Relaxed structures from a DFT study of Ge on Ir's site at the coherent twin boundary on (111) in Ir (Fm-3m)

They can include metastable forms and reference structures, such as a clean host or a free molecule. Learned potentials proposed many of the starting structures, and made any amorphous part.

A guest at one site (GeIr191), relaxed in r2SCAN:
192
Lattice="8.1569 -4.7094 0 0 9.4187 0 0 0 35.5277" pbc="T T T"
Ir 2.719 0.001 -0.003
Ir 5.44 -0.001 -0.001
Ir 1.36 2.354 -0.003
Ir 4.078 2.354 -0.003
Ir 2.719 4.712 -0.001
Ir 8.155 4.708 -0.001
Ir 5.438 -3.14 2.214
Ir 1.359 -0.784 2.214
Ir 4.079 -0.784 2.214
Ir 6.801 -0.787 2.225
Ir 0.001 1.569 2.214
Ir 2.719 1.57 2.222
Ir 5.437 1.569 2.214
Ir 1.361 3.924 2.214
Ir 4.077 3.924 2.214
Ir 6.794 3.922 2.225
Ir 0 6.279 2.214
Ir 2.719 6.283 2.225
Ir 6.8 -3.92 4.441
Ir 5.433 -1.57 4.441
Ir 8.151 -1.566 4.431
Ir 1.361 0.786 4.443
Ir 4.077 0.786 4.443
Ir 6.795 0.789 4.441
Ir 2.719 3.138 4.443
Ir 5.444 3.143 4.431
Ir 1.357 5.49 4.441
Ir 4.081 5.49 4.441
Ir 0.005 7.849 4.441
Ir 2.719 7.842 4.431
Ir 6.798 -2.352 6.649
Ir 8.155 -0.002 6.649
Ir 6.797 2.358 6.649
Ir 5.44 4.707 6.649
Ir 1.362 7.063 6.649
Ir 4.076 7.063 6.649
Ir 0.004 0.003 6.652
Ir 2.719 0 6.657
Ir 5.433 0.003 6.652
Ir 1.359 2.355 6.657
Ir 4.078 2.355 6.657
Ir 2.719 4.704 6.652
Ir 5.438 -3.14 8.878
Ir 8.152 -3.148 8.878
Ir 4.089 -0.785 8.878
Ir 6.801 -0.787 8.878
Ge 2.719 1.57 8.878
Ir 5.443 1.561 8.878
Ir 1.364 3.933 8.878
Ir 4.074 3.933 8.878
Ir 6.794 3.922 8.878
Ir 0 6.279 8.878
Ir 2.719 6.284 8.878
Ir 1.349 8.634 8.878
Ir 6.798 -2.352 11.108
Ir 0.004 0.003 11.105
Ir 2.719 0 11.1
Ir 5.433 0.003 11.105
Ir 8.155 -0.002 11.108
Ir 1.359 2.355 11.1
Ir 4.078 2.355 11.1
Ir 6.797 2.358 11.108
Ir 2.719 4.704 11.105
Ir 5.44 4.707 11.108
Ir 1.362 7.063 11.108
Ir 4.076 7.063 11.108
Ir 6.8 -3.92 13.316
Ir 5.433 -1.57 13.316
Ir 8.151 -1.566 13.326
Ir 1.361 0.786 13.314
Ir 4.077 0.786 13.314
Ir 6.795 0.789 13.316
Ir 2.719 3.138 13.314
Ir 5.444 3.143 13.326
Ir 1.357 5.49 13.316
Ir 4.081 5.49 13.316
Ir 0.005 7.849 13.316
Ir 2.719 7.842 13.326
Ir 5.438 -3.14 15.543
Ir 1.359 -0.784 15.542
Ir 4.079 -0.784 15.542
Ir 6.801 -0.787 15.532
Ir 0.001 1.569 15.542
Ir 2.719 1.57 15.535
Ir 5.437 1.569 15.542
Ir 1.361 3.924 15.542
Ir 4.077 3.924 15.542
Ir 6.794 3.922 15.532
Ir 0 6.279 15.543
Ir 2.719 6.283 15.532
Ir 4.078 -2.355 17.761
Ir 6.797 -2.354 17.761
Ir 2.719 0.001 17.76
Ir 5.44 -0.001 17.757
Ir 1.36 2.354 17.76
Ir 4.078 2.354 17.76
Ir 6.798 2.355 17.761
Ir -0.001 4.709 17.761
Ir 2.719 4.712 17.757
Ir 5.439 4.709 17.761
Ir 8.155 4.708 17.757
Ir 1.36 7.063 17.761
Ir 6.797 -3.924 19.979
Ir 2.719 -1.569 19.98
Ir 5.438 -1.57 19.979
Ir 1.361 0.786 19.982
Ir 4.077 0.786 19.982
Ir 6.797 0.785 19.979
Ir 0 3.139 19.98
Ir 2.719 3.138 19.982
Ir 5.438 3.139 19.98
Ir 1.359 5.494 19.979
Ir 4.079 5.494 19.979
Ir 0 7.849 19.979
Ir 5.438 -3.14 22.204
Ir 1.359 -0.785 22.204
Ir 4.078 -0.785 22.204
Ir 6.797 -0.785 22.202
Ir 0 1.57 22.204
Ir 2.719 1.57 22.205
Ir 5.438 1.57 22.204
Ir 1.359 3.925 22.204
Ir 4.079 3.925 22.204
Ir 6.798 3.925 22.202
Ir 0 6.279 22.204
Ir 2.719 6.279 22.202
Ir 4.078 -2.355 24.413
Ir 6.797 -2.355 24.413
Ir -0.001 0 24.413
Ir 2.719 0 24.412
Ir 5.439 0 24.413
Ir 1.36 2.355 24.412
Ir 4.078 2.355 24.412
Ir 6.797 2.355 24.413
Ir 0 4.709 24.413
Ir 2.719 4.71 24.413
Ir 5.438 4.709 24.413
Ir 1.36 7.064 24.413
Ir 6.797 -3.924 26.642
Ir 2.719 -1.57 26.642
Ir 5.438 -1.57 26.642
Ir 1.36 0.785 26.642
Ir 4.078 0.785 26.642
Ir 6.798 0.785 26.642
Ir 0 3.139 26.642
Ir 2.719 3.139 26.642
Ir 5.438 3.139 26.642
Ir 1.359 5.494 26.642
Ir 4.079 5.494 26.642
Ir 0 7.849 26.642
Ir 4.078 -2.355 28.872
Ir 6.797 -2.355 28.872
Ir -0.001 0 28.872
Ir 2.719 0 28.872
Ir 5.439 0 28.872
Ir 1.36 2.355 28.872
Ir 4.078 2.355 28.872
Ir 6.797 2.355 28.872
Ir 0 4.709 28.872
Ir 2.719 4.71 28.872
Ir 5.438 4.709 28.872
Ir 1.36 7.064 28.872
Ir 5.438 -3.14 31.08
Ir 1.359 -0.785 31.08
Ir 4.078 -0.785 31.08
Ir 6.797 -0.785 31.082
Ir 0 1.57 31.08
Ir 2.719 1.57 31.08
Ir 5.438 1.57 31.08
Ir 1.359 3.925 31.08
Ir 4.079 3.925 31.08
Ir 6.798 3.925 31.082
Ir 0 6.279 31.08
Ir 2.719 6.279 31.082
Ir 6.797 -3.924 33.305
Ir 2.719 -1.569 33.304
Ir 5.438 -1.57 33.305
Ir 1.361 0.786 33.303
Ir 4.077 0.786 33.303
Ir 6.797 0.785 33.305
Ir 0 3.139 33.304
Ir 2.719 3.138 33.303
Ir 5.438 3.139 33.304
Ir 1.359 5.494 33.305
Ir 4.079 5.494 33.305
Ir 0 7.849 33.305
Ir 4.078 -2.355 35.523
Ir 6.797 -2.354 35.523
Ir 6.798 2.355 35.523
Ir -0.001 4.709 35.523
Ir 5.439 4.709 35.523
Ir 1.36 7.063 35.523

A guest at one site (GeIr191), relaxed in r2SCAN:
192
Lattice="8.1569 -4.7094 0 0 9.4187 0 0 0 35.5277" pbc="T T T"
Ir 4.082 -2.357 0.005
Ir 0 0 -0.003
Ir 4.075 2.352 0.005
Ir 0 4.714 0.005
Ir 5.435 -3.138 2.209
Ir 1.358 -0.784 2.214
Ir 4.075 -0.781 2.217
Ir 6.796 -0.79 2.217
Ir 0 1.568 2.214
Ir 2.722 1.572 2.209
Ir 5.443 1.571 2.217
Ir 1.361 3.92 2.217
Ir 4.082 3.928 2.217
Ir 6.799 3.925 2.214
Ir 0 6.276 2.209
Ir 2.714 6.28 2.217
Ir 6.795 -3.923 4.431
Ir 2.715 -1.567 4.444
Ir 5.434 -1.57 4.441
Ir 1.362 0.787 4.431
Ir 4.08 0.788 4.441
Ir 6.799 0.782 4.441
Ir 0 3.135 4.444
Ir 2.723 3.14 4.441
Ir 5.442 3.142 4.444
Ir 1.358 5.491 4.441
Ir 4.076 5.497 4.441
Ir 0 7.846 4.431
Ir 6.801 -2.361 6.649
Ir 2.712 0 6.649
Ir 5.438 0 6.649
Ir 1.356 2.348 6.649
Ir 6.801 2.361 6.649
Ir 2.719 4.709 6.649
Ir 5.445 4.71 6.649
Ir 1.356 7.07 6.649
Ir 4.079 -2.355 6.651
Ge 0 0 6.669
Ir 4.077 2.354 6.651
Ir 0 4.71 6.651
Ir 5.442 -3.142 8.878
Ir 1.366 -0.789 8.881
Ir 4.078 -0.786 8.879
Ir 6.799 -0.784 8.879
Ir 0 1.577 8.881
Ir 2.715 1.567 8.878
Ir 5.437 1.571 8.879
Ir 1.358 3.925 8.879
Ir 4.079 3.923 8.879
Ir 6.791 3.921 8.881
Ir 0 6.284 8.878
Ir 2.72 6.28 8.879
Ir 4.078 -2.354 11.113
Ir 6.794 -2.355 11.11
Ir 0 0 11.094
Ir 2.72 0.003 11.11
Ir 5.438 0 11.108
Ir 1.363 2.354 11.11
Ir 4.079 2.355 11.113
Ir 6.799 2.352 11.11
Ir 0 4.708 11.113
Ir 2.719 4.709 11.108
Ir 5.437 4.712 11.11
Ir 1.357 7.062 11.11
Ir 6.799 -3.925 13.316
Ir 2.719 -1.57 13.319
Ir 5.439 -1.57 13.317
Ir 1.358 0.784 13.316
Ir 4.077 0.784 13.317
Ir 6.797 0.786 13.317
Ir 0 3.139 13.319
Ir 2.718 3.139 13.317
Ir 5.438 3.14 13.319
Ir 1.359 5.495 13.317
Ir 4.079 5.494 13.317
Ir 0 7.851 13.316
Ir 5.437 -3.139 15.541
Ir 1.359 -0.785 15.54
Ir 4.079 -0.785 15.54
Ir 6.797 -0.784 15.54
Ir 0 1.57 15.54
Ir 2.719 1.57 15.541
Ir 5.438 1.569 15.54
Ir 1.36 3.925 15.54
Ir 4.078 3.924 15.54
Ir 6.797 3.925 15.54
Ir 0 6.279 15.541
Ir 2.719 6.278 15.54
Ir 4.079 -2.355 17.76
Ir 6.798 -2.355 17.761
Ir 0 0 17.762
Ir 2.718 0 17.761
Ir 5.438 0 17.76
Ir 1.359 2.354 17.761
Ir 4.078 2.354 17.76
Ir 6.798 2.355 17.761
Ir 0 4.71 17.76
Ir 2.719 4.709 17.76
Ir 5.438 4.71 17.761
Ir 1.359 7.064 17.761
Ir 6.797 -3.924 19.981
Ir 2.719 -1.57 19.981
Ir 5.438 -1.569 19.981
Ir 1.36 0.785 19.981
Ir 4.079 0.785 19.981
Ir 6.797 0.785 19.981
Ir 0 3.14 19.981
Ir 2.719 3.14 19.981
Ir 5.438 3.139 19.981
Ir 1.36 5.494 19.981
Ir 4.078 5.494 19.981
Ir 0 7.849 19.981
Ir 5.438 -3.14 22.204
Ir 1.359 -0.785 22.205
Ir 4.079 -0.785 22.204
Ir 6.797 -0.785 22.204
Ir 0 1.569 22.205
Ir 2.719 1.57 22.204
Ir 5.438 1.57 22.204
Ir 1.359 3.925 22.204
Ir 4.078 3.924 22.204
Ir 6.798 3.925 22.205
Ir 0 6.279 22.204
Ir 2.719 6.279 22.204
Ir 4.079 -2.355 24.413
Ir 6.797 -2.354 24.413
Ir 0 0 24.412
Ir 2.719 0 24.413
Ir 5.438 0 24.413
Ir 1.36 2.355 24.413
Ir 4.078 2.355 24.413
Ir 6.797 2.354 24.413
Ir 0 4.709 24.413
Ir 2.719 4.709 24.413
Ir 5.438 4.709 24.413
Ir 1.36 7.064 24.413
Ir 6.798 -3.925 26.642
Ir 2.719 -1.57 26.642
Ir 5.438 -1.57 26.642
Ir 1.359 0.785 26.642
Ir 4.078 0.785 26.642
Ir 6.797 0.785 26.642
Ir 0 3.14 26.642
Ir 2.719 3.139 26.642
Ir 5.438 3.14 26.642
Ir 1.359 5.495 26.642
Ir 4.079 5.494 26.642
Ir 0 7.849 26.642
Ir 4.078 -2.354 28.873
Ir 6.797 -2.354 28.871
Ir 0 0 28.871
Ir 2.72 0 28.871
Ir 5.438 0 28.871
Ir 1.36 2.355 28.871
Ir 4.079 2.355 28.873
Ir 6.797 2.354 28.871
Ir 0 4.709 28.873
Ir 2.719 4.709 28.871
Ir 5.437 4.709 28.871
Ir 1.36 7.064 28.871
Ir 5.438 -3.14 31.08
Ir 1.358 -0.784 31.078
Ir 4.078 -0.785 31.081
Ir 6.797 -0.785 31.081
Ir 0 1.569 31.078
Ir 2.719 1.57 31.08
Ir 5.438 1.57 31.081
Ir 1.359 3.924 31.081
Ir 4.078 3.924 31.081
Ir 6.798 3.925 31.078
Ir 0 6.28 31.08
Ir 2.719 6.279 31.081
Ir 6.798 -3.925 33.303
Ir 2.72 -1.57 33.306
Ir 5.437 -1.57 33.303
Ir 1.359 0.785 33.303
Ir 4.079 0.786 33.303
Ir 6.798 0.784 33.303
Ir 0 3.141 33.306
Ir 2.72 3.139 33.303
Ir 5.437 3.139 33.306
Ir 1.359 5.494 33.303
Ir 4.078 5.495 33.303
Ir 0 7.849 33.303
Ir 6.798 -2.354 35.519
Ir 2.72 -0.001 35.519
Ir 5.438 0 35.522
Ir 1.359 2.356 35.519
Ir 6.796 2.355 35.519
Ir 2.719 4.709 35.522
Ir 5.437 4.708 35.519
Ir 1.361 7.064 35.519

A guest at one site (GeIr191), relaxed in r2SCAN:
192
Lattice="8.1569 -4.7094 0 0 9.4187 0 0 0 35.5277" pbc="T T T"
Ir 5.435 0.004 -0.002
Ir 8.155 -0.004 -0.002
Ir 6.802 2.355 -0.002
Ir 2.721 4.705 -0.002
Ir 5.441 4.713 -0.002
Ir 4.074 7.064 -0.002
Ir 5.437 -3.136 2.218
Ir 8.155 -3.139 2.21
Ir 4.075 -0.783 2.22
Ir 6.794 -0.786 2.218
Ir 2.721 1.571 2.21
Ir 5.439 1.573 2.218
Ir 1.359 3.921 2.22
Ir 4.082 3.924 2.218
Ir 6.801 3.926 2.22
Ir 0.003 6.276 2.218
Ir 2.716 6.276 2.218
Ir 1.359 8.632 2.21
Ir 6.802 -3.924 4.44
Ir 2.717 -1.566 4.44
Ir 5.437 -1.57 4.44
Ge 1.359 0.785 4.432
Ir 4.074 0.785 4.44
Ir 6.797 0.785 4.441
Ir 0.002 3.136 4.44
Ir 2.717 3.136 4.44
Ir 5.438 3.14 4.44
Ir 1.359 5.494 4.44
Ir 4.078 5.494 4.441
Ir 0.002 7.853 4.44
Ir 4.082 -2.354 6.648
Ir 6.801 -2.357 6.645
Ir 5.439 -0.004 6.648
Ir 4.074 2.352 6.645
Ir 6.794 2.356 6.648
Ir 0.003 4.712 6.648
Ir 2.716 4.712 6.648
Ir 5.437 4.706 6.648
Ir 1.359 7.069 6.645
Ir 0.003 0.002 6.654
Ir 2.716 0.002 6.654
Ir 1.359 2.351 6.654
Ir 8.156 -3.139 8.883
Ir 4.077 -0.784 8.887
Ir 6.802 -0.785 8.876
Ir 2.72 1.57 8.883
Ir 5.436 1.566 8.876
Ir 8.155 1.574 8.876
Ir 1.359 3.922 8.887
Ir 4.074 3.924 8.876
Ir 6.799 3.926 8.887
Ir 2.721 6.283 8.876
Ir 5.44 6.276 8.876
Ir 1.359 8.633 8.883
Ir 4.081 -2.354 11.107
Ir 6.797 -2.355 11.109
Ir 0 0 11.11
Ir 2.719 0 11.11
Ir 5.438 -0.002 11.107
Ir 1.359 2.355 11.11
Ir 4.078 2.355 11.109
Ir 6.795 2.356 11.107
Ir 0.002 4.711 11.107
Ir 2.717 4.711 11.107
Ir 5.438 4.707 11.107
Ir 1.359 7.064 11.109
Ir 6.797 -3.924 13.318
Ir 2.719 -1.57 13.318
Ir 5.438 -1.57 13.318
Ir 1.359 0.785 13.318
Ir 4.079 0.785 13.318
Ir 6.797 0.785 13.312
Ir 0 3.139 13.318
Ir 2.719 3.139 13.318
Ir 5.438 3.14 13.318
Ir 1.359 5.494 13.318
Ir 4.078 5.494 13.312
Ir 0 7.849 13.318
Ir 5.438 -3.139 15.541
Ir 1.359 -0.785 15.54
Ir 4.079 -0.785 15.541
Ir 6.797 -0.785 15.541
Ir 0 1.57 15.54
Ir 2.719 1.57 15.54
Ir 5.437 1.57 15.541
Ir 1.359 3.925 15.541
Ir 4.078 3.924 15.541
Ir 6.797 3.924 15.541
Ir 0 6.279 15.541
Ir 2.719 6.279 15.541
Ir 4.079 -2.355 17.761
Ir 6.797 -2.355 17.761
Ir 0 0 17.76
Ir 2.719 0 17.76
Ir 5.438 0 17.761
Ir 1.359 2.355 17.76
Ir 4.078 2.355 17.761
Ir 6.797 2.354 17.761
Ir 0 4.71 17.761
Ir 2.719 4.71 17.761
Ir 5.438 4.709 17.761
Ir 1.359 7.064 17.761
Ir 6.797 -3.924 19.981
Ir 2.719 -1.57 19.981
Ir 5.438 -1.57 19.981
Ir 1.359 0.785 19.982
Ir 4.078 0.785 19.981
Ir 6.797 0.785 19.98
Ir 0 3.139 19.981
Ir 2.719 3.139 19.981
Ir 5.438 3.14 19.981
Ir 1.359 5.494 19.981
Ir 4.078 5.494 19.98
Ir 0 7.849 19.981
Ir 5.438 -3.14 22.204
Ir 1.359 -0.785 22.204
Ir 4.079 -0.785 22.204
Ir 6.797 -0.785 22.204
Ir 0 1.57 22.204
Ir 2.719 1.57 22.204
Ir 5.438 1.57 22.204
Ir 1.359 3.925 22.204
Ir 4.078 3.924 22.204
Ir 6.797 3.924 22.204
Ir 0 6.279 22.204
Ir 2.719 6.279 22.204
Ir 4.078 -2.355 24.413
Ir 6.797 -2.354 24.413
Ir 0 0 24.412
Ir 2.719 0 24.412
Ir 5.438 0 24.413
Ir 1.359 2.354 24.412
Ir 4.079 2.355 24.413
Ir 6.797 2.355 24.413
Ir 0 4.709 24.413
Ir 2.719 4.709 24.413
Ir 5.438 4.709 24.413
Ir 1.359 7.064 24.413
Ir 6.797 -3.924 26.641
Ir 2.719 -1.57 26.641
Ir 5.437 -1.57 26.644
Ir 1.359 0.785 26.642
Ir 4.079 0.785 26.641
Ir 6.797 0.785 26.641
Ir 0 3.14 26.641
Ir 2.719 3.14 26.641
Ir 5.438 3.14 26.644
Ir 1.359 5.494 26.644
Ir 4.078 5.494 26.641
Ir 0 7.849 26.641
Ir 4.079 -2.354 28.873
Ir 6.798 -2.355 28.871
Ir 0.001 0 28.87
Ir 2.718 0 28.87
Ir 5.438 0 28.873
Ir 1.359 2.354 28.87
Ir 4.078 2.355 28.871
Ir 6.797 2.355 28.873
Ir 0 4.709 28.873
Ir 2.719 4.709 28.873
Ir 5.438 4.709 28.873
Ir 1.359 7.064 28.871
Ir 5.438 -3.139 31.08
Ir 1.359 -0.785 31.079
Ir 4.079 -0.785 31.082
Ir 6.797 -0.785 31.08
Ir 0 1.57 31.079
Ir 2.719 1.57 31.079
Ir 5.438 1.571 31.08
Ir 1.359 3.926 31.082
Ir 4.079 3.924 31.08
Ir 6.796 3.924 31.082
Ir 0.001 6.278 31.08
Ir 2.718 6.278 31.08
Ir 6.797 -3.925 33.3
Ir 2.72 -1.57 33.3
Ir 5.441 -1.572 33.312
Ir 1.359 0.785 33.305
Ir 4.079 0.784 33.3
Ir 6.797 0.785 33.303
Ir 0 3.14 33.3
Ir 2.718 3.14 33.3
Ir 5.434 3.138 33.312
Ir 1.359 5.498 33.312
Ir 4.078 5.494 33.303
Ir -0.001 7.849 33.3
Ir 6.794 -2.353 35.516
Ir 0.001 0.001 35.521
Ir 2.718 0.001 35.521
Ir 1.359 2.353 35.521
Ir 4.082 2.357 35.516
Ir 1.359 7.06 35.516

A guest at one site (GeIr191), relaxed in r2SCAN:
192
Lattice="8.1569 -4.7094 0 0 9.4187 0 0 0 35.5277" pbc="T T T"
Ir 6.796 -2.351 -0.003
Ir 0.004 0.002 0
Ir 5.434 0.002 0
Ir 8.153 -0.001 -0.003
Ir 6.799 2.358 -0.003
Ir 2.719 4.705 0
Ir 5.442 4.709 -0.003
Ir 1.362 7.061 -0.003
Ir 4.076 7.061 -0.003
Ir 5.438 -3.14 2.216
Ir 1.361 -0.781 2.217
Ir 4.077 -0.781 2.217
Ir 6.797 -0.785 2.217
Ir 0.004 1.569 2.217
Ge 2.719 1.57 2.215
Ir 5.434 1.569 2.217
Ir 1.362 3.921 2.217
Ir 4.076 3.921 2.217
Ir 6.797 3.924 2.217
Ir 0 6.279 2.216
Ir 2.719 6.279 2.217
Ir 2.719 -1.565 4.436
Ir 5.442 -1.569 4.44
Ir 1.357 0.783 4.448
Ir 4.081 0.783 4.448
Ir 6.798 0.781 4.44
Ir 0.004 3.137 4.436
Ir 2.719 3.143 4.448
Ir 5.434 3.137 4.436
Ir 8.153 3.141 4.44
Ir 1.362 5.497 4.44
Ir 4.076 5.497 4.44
Ir 6.797 5.491 4.44
Ir 4.08 -2.35 6.648
Ir 6.8 -2.359 6.648
Ir 6.795 2.351 6.648
Ir 0.005 4.709 6.648
Ir 5.433 4.709 6.648
Ir 1.358 7.068 6.648
Ir 2.719 0.002 6.653
Ir 5.442 -0.003 6.656
Ir 1.361 2.354 6.653
Ir 4.077 2.354 6.653
Ir 2.719 4.715 6.656
Ir 8.152 4.707 6.656
Ir 5.438 -3.14 8.88
Ir 1.36 -0.785 8.883
Ir 4.078 -0.785 8.883
Ir 6.792 -0.782 8.871
Ir 0 1.57 8.883
Ir 2.719 1.57 8.877
Ir 5.438 1.57 8.883
Ir 1.359 3.924 8.883
Ir 4.079 3.924 8.883
Ir 6.802 3.927 8.871
Ir 0 6.279 8.88
Ir 2.719 6.273 8.871
Ir 6.797 -2.353 11.107
Ir 0 0 11.11
Ir 2.719 -0.001 11.109
Ir 5.438 0 11.11
Ir 8.155 0 11.107
Ir 1.359 2.355 11.109
Ir 4.079 2.355 11.109
Ir 6.798 2.357 11.107
Ir 2.719 4.71 11.11
Ir 5.44 4.709 11.107
Ir 1.361 7.062 11.107
Ir 4.077 7.062 11.107
Ir 6.797 -3.925 13.318
Ir 2.719 -1.57 13.317
Ir 5.438 -1.57 13.318
Ir 1.359 0.785 13.318
Ir 4.079 0.785 13.318
Ir 6.798 0.785 13.318
Ir 0 3.14 13.317
Ir 2.719 3.14 13.318
Ir 5.438 3.14 13.317
Ir 1.36 5.495 13.318
Ir 4.078 5.495 13.318
Ir 0 7.849 13.318
Ir 5.438 -3.14 15.541
Ir 1.36 -0.785 15.541
Ir 4.078 -0.785 15.541
Ir 6.797 -0.785 15.539
Ir 0 1.57 15.541
Ir 2.719 1.57 15.54
Ir 5.438 1.57 15.541
Ir 1.359 3.924 15.541
Ir 4.079 3.924 15.541
Ir 6.798 3.925 15.539
Ir 0 6.279 15.541
Ir 2.719 6.279 15.539
Ir 4.078 -2.355 17.76
Ir 6.798 -2.355 17.76
Ir 0 0 17.761
Ir 2.719 0 17.761
Ir 5.438 0 17.761
Ir 1.36 2.355 17.761
Ir 4.078 2.355 17.761
Ir 6.797 2.355 17.76
Ir 0 4.709 17.76
Ir 2.719 4.71 17.761
Ir 5.438 4.709 17.76
Ir 1.36 7.064 17.76
Ir 6.797 -3.925 19.981
Ir 2.719 -1.57 19.981
Ir 5.438 -1.57 19.981
Ir 1.359 0.785 19.98
Ir 4.079 0.785 19.98
Ir 6.797 0.785 19.981
Ir 0 3.14 19.981
Ir 2.719 3.14 19.98
Ir 5.438 3.14 19.981
Ir 1.36 5.494 19.981
Ir 4.078 5.494 19.981
Ir 0 7.849 19.981
Ir 5.438 -3.14 22.204
Ir 1.36 -0.785 22.204
Ir 4.078 -0.785 22.204
Ir 6.797 -0.785 22.204
Ir 0 1.57 22.204
Ir 2.719 1.57 22.203
Ir 5.438 1.57 22.204
Ir 1.359 3.924 22.204
Ir 4.079 3.924 22.204
Ir 6.797 3.925 22.204
Ir 0 6.279 22.204
Ir 2.719 6.279 22.204
Ir 4.079 -2.355 24.413
Ir 6.797 -2.355 24.413
Ir 0 0 24.413
Ir 2.719 0 24.412
Ir 5.438 0 24.413
Ir 1.359 2.355 24.412
Ir 4.079 2.355 24.412
Ir 6.798 2.355 24.413
Ir 0 4.71 24.413
Ir 2.719 4.71 24.413
Ir 5.438 4.71 24.413
Ir 1.359 7.064 24.413
Ir 6.798 -3.924 26.643
Ir 2.719 -1.569 26.642
Ir 5.438 -1.57 26.643
Ir 1.36 0.785 26.64
Ir 4.078 0.785 26.64
Ir 6.797 0.785 26.643
Ir 0.001 3.139 26.642
Ir 2.719 3.139 26.64
Ir 5.437 3.139 26.642
Ir 1.359 5.494 26.643
Ir 4.079 5.494 26.643
Ir 0 7.849 26.643
Ir 4.078 -2.355 28.871
Ir 6.797 -2.354 28.871
Ir 2.719 0.001 28.871
Ir 5.44 -0.001 28.873
Ir 1.36 2.354 28.871
Ir 4.078 2.354 28.871
Ir 6.798 2.355 28.871
Ir -0.001 4.709 28.871
Ir 2.719 4.712 28.873
Ir 5.439 4.709 28.871
Ir 8.155 4.708 28.873
Ir 1.36 7.063 28.871
Ir 5.438 -3.14 31.079
Ir 1.359 -0.785 31.076
Ir 4.079 -0.785 31.076
Ir 6.801 -0.787 31.088
Ir 0 1.569 31.076
Ir 2.719 1.57 31.081
Ir 5.438 1.569 31.076
Ir 1.36 3.925 31.076
Ir 4.078 3.925 31.076
Ir 6.794 3.922 31.088
Ir 0 6.279 31.079
Ir 2.719 6.283 31.088
Ir 6.801 -3.92 33.305
Ir 5.433 -1.569 33.305
Ir 8.154 -1.568 33.296
Ir 1.36 0.785 33.301
Ir 4.077 0.785 33.301
Ir 6.794 0.789 33.305
Ir 2.719 3.138 33.301
Ir 5.441 3.141 33.296
Ir 1.357 5.489 33.305
Ir 4.08 5.489 33.305
Ir 0.005 7.85 33.305
Ir 2.719 7.845 33.296
Ir 2.719 -0.002 35.517
Ir 1.358 2.356 35.517
Ir 4.08 2.356 35.517
